Relaxed structures from a DFT study of P at the coincidence interface of Ir(111) with bcc Ta(110)

They can include metastable forms and reference structures, such as a clean host or a free molecule. Learned potentials proposed many of the starting structures, and made any amorphous part.

A periodic cell (Ir72PTa40), relaxed in r2SCAN with the first 22 atoms held:
113
Lattice="-4.078 7.0634 0 -6.7967 -7.0634 0 -0.947 -0.6161 22.7645" pbc="T T T"
Ta -8.378 -6.227 19.543
Ta -6.576 -2.019 19.515
Ta -7.019 0.836 19.543
Ta -5.216 5.044 19.515
Ta -5.884 -4.932 19.557
Ta -8.95 -3.5 19.553
Ta -9.434 -0.747 19.55
Ta -3.997 -0.747 19.55
Ta -4.524 2.131 19.557
Ta -7.591 3.563 19.553
Ir -7.077 -4.745 21.827
Ir -8.327 -2.372 21.829
Ir -5.56 -2.445 21.777
Ir -2.89 -2.372 21.829
Ir -2.92 2.25 21.818
Ir -8.357 2.25 21.818
Ir -5.717 2.318 21.827
Ir -4.201 4.618 21.777
Ir -7.022 -0.145 21.869
Ir -1.585 -0.145 21.869
Ir -9.772 0.006 21.919
Ir -4.335 0.006 21.919
Ir -7.441 -4.966 1.334
Ir -8.766 -2.611 1.331
Ir -6.061 -2.579 1.305
Ir -3.328 -2.61 1.333
Ir -10.144 -0.255 1.328
Ir -4.706 -0.254 1.334
Ir -7.459 -0.216 1.346
Ir -2.02 -0.217 1.349
Ir -6.079 2.099 1.337
Ir -4.701 4.485 1.309
Ir -8.814 2.151 1.35
Ir -3.377 2.152 1.354
Ir -6.082 -5.735 3.54
Ir -7.428 -3.379 3.538
Ir -4.716 -3.363 3.539
Ir -8.799 -1.029 3.53
Ir -6.084 -1.025 3.534
Ir -3.36 -1.027 3.54
Ir -7.448 1.335 3.543
Ir -4.723 1.33 3.543
Ir -2.004 1.336 3.542
Ir -6.067 3.686 3.541
Ir -3.354 3.7 3.546
Ir -4.72 6.043 3.539
Ir -6.078 -4.167 5.746
Ir -4.726 -1.801 5.738
Ir -8.81 0.533 5.742
Ir -6.094 0.549 5.745
Ir -3.365 0.535 5.75
Ir -4.714 2.898 5.748
Ir -8.797 -4.16 5.754
Ir -7.449 -1.805 5.751
Ir -1.998 -1.809 5.754
Ir -0.659 0.549 5.759
Ir -7.436 2.901 5.75
Ir -3.366 5.258 5.756
Ir -6.078 -2.6 7.919
Ir -3.382 -2.561 7.93
Ir -4.757 -0.236 7.944
Ir -8.788 2.086 7.943
Ir -6.078 2.12 7.946
Ir -3.336 2.086 7.946
Ir -7.434 -4.925 7.971
Ir -8.823 -2.584 7.982
Ir -10.188 -0.217 7.958
Ir -7.475 -0.247 7.974
Ir -2.017 -0.25 7.989
Ir -4.711 4.454 7.956
Ir -4.735 -3.42 10.094
Ir -6.094 3.703 10.133
Ir -7.431 -3.307 10.211
Ir -6.119 -1.055 10.204
Ir -3.427 -0.97 10.245
Ir -7.374 1.257 10.231
Ir -4.714 1.333 10.216
Ir -1.934 1.304 10.229
Ir -3.381 3.606 10.186
Ir -6.104 -5.718 10.264
Ir -8.903 -1.017 10.254
Ir -4.764 5.981 10.279
P -7.514 3.603 12.052
Ta -5.485 -2.558 12.506
Ta -2.342 -1.389 12.541
Ta -5.482 0.062 12.534
Ta -8.578 1.505 12.512
Ta -5.476 2.678 12.518
Ta -7.532 -4.288 12.551
Ta -7.941 -1.289 12.583
Ta -10.913 0.091 12.554
Ta -3.026 1.391 12.551
Ta -3.463 4.444 12.563
Ta -7.541 3.589 14.786
Ta -5.927 -4.851 14.899
Ta -8.906 -3.474 14.941
Ta -3.995 -0.69 14.899
Ta -9.454 -0.625 14.936
Ta -7.001 0.802 14.9
Ta -1.552 0.752 14.93
Ta -5.074 4.965 14.91
Ta -6.512 -2.023 14.988
Ta -4.487 2.121 14.998
Ta -7.397 -4.18 17.216
Ta -4.976 -2.773 17.192
Ta -2.541 -1.377 17.189
Ta -7.979 -1.341 17.218
Ta -5.511 0.046 17.236
Ta -10.949 0.051 17.238
Ta -8.504 1.49 17.198
Ta -3.062 1.453 17.229
Ta -6.063 2.869 17.207
Ta -3.639 4.284 17.207
